Relaxed structures: NiAuIn2

The outermost plane of In on both faces of a (11-20) film of NiAuIn2 was replaced by Al, Ag or Sn. The film has 16 atoms in its cell. They relaxed, at the in-plane lattice that an earlier step gave it.

A (11-20) film of NiAuIn2, about 8 Å thick, relaxed in PBEsol:
16
Lattice="5.17 0 0 0 7.1937 0 0 0 19.2299" pbc="T T F"
In 4.104 1.288 6.556
Ni 0 3.597 6.644
Au 2.585 3.597 6.578
In 1.066 5.906 6.556
Ni 0 0 8.524
Au 2.585 0 8.529
In 1.113 2.396 8.643
In 4.057 4.798 8.643
In 4.057 1.201 10.587
In 1.113 5.993 10.587
Ni 0 3.597 10.705
Au 2.585 3.597 10.701
Ni 0 0 12.586
Au 2.585 0 12.652
In 1.066 2.309 12.674
In 4.104 4.885 12.674

A (11-20) film of NiAuIn2, about 8 Å thick, with Al for the outermost In, relaxed in PBEsol:
16
Lattice="5.17 0 0 0 7.1937 0 0 0 19.1183" pbc="T T F"
Au 2.585 3.597 6.549
Ni 0 3.597 6.628
Al 4.044 1.541 6.962
Al 1.126 5.652 6.962
Au 2.585 0 8.349
Ni 0 0 8.371
In 1.14 2.393 8.643
In 4.03 4.8 8.643
In 4.03 1.203 10.476
In 1.14 5.99 10.476
Ni 0 3.597 10.747
Au 2.585 3.597 10.769
Al 1.126 2.055 12.156
Al 4.044 5.138 12.156
Ni 0 0 12.49
Au 2.585 0 12.569

A (11-20) film of NiAuIn2, about 8 Å thick, with Ag for the outermost In, relaxed in PBEsol:
16
Lattice="5.17 0 0 0 7.1937 0 0 0 19.1183" pbc="T T F"
Ni 0 3.597 6.402
Au 2.585 3.597 6.391
Ag 4.027 1.306 6.863
Ag 1.143 5.887 6.863
In 1.072 2.309 8.315
In 4.097 4.885 8.315
Ni 0 0 8.792
Au 2.585 0 8.811
Ni 0 3.597 10.327
Au 2.585 3.597 10.308
In 4.097 1.288 10.803
In 1.072 5.906 10.803
Ag 1.143 2.29 12.255
Ag 4.027 4.903 12.255
Ni 0 0 12.716
Au 2.585 0 12.728

A (11-20) film of NiAuIn2, about 8 Å thick, with Sn for the outermost In, relaxed in PBEsol:
16
Lattice="5.17 0 0 0 7.1937 0 0 0 19.1183" pbc="T T F"
Sn 4.17 1.298 6.451
Sn 1 5.895 6.451
Ni 0 3.597 6.61
Au 2.585 3.597 6.554
Ni 0 0 8.437
Au 2.585 0 8.365
In 1.133 2.404 8.623
In 4.037 4.789 8.623
In 4.037 1.193 10.495
In 1.133 6.001 10.495
Ni 0 3.597 10.681
Au 2.585 3.597 10.753
Ni 0 0 12.508
Au 2.585 0 12.564
Sn 1 2.299 12.667
Sn 4.17 4.895 12.667
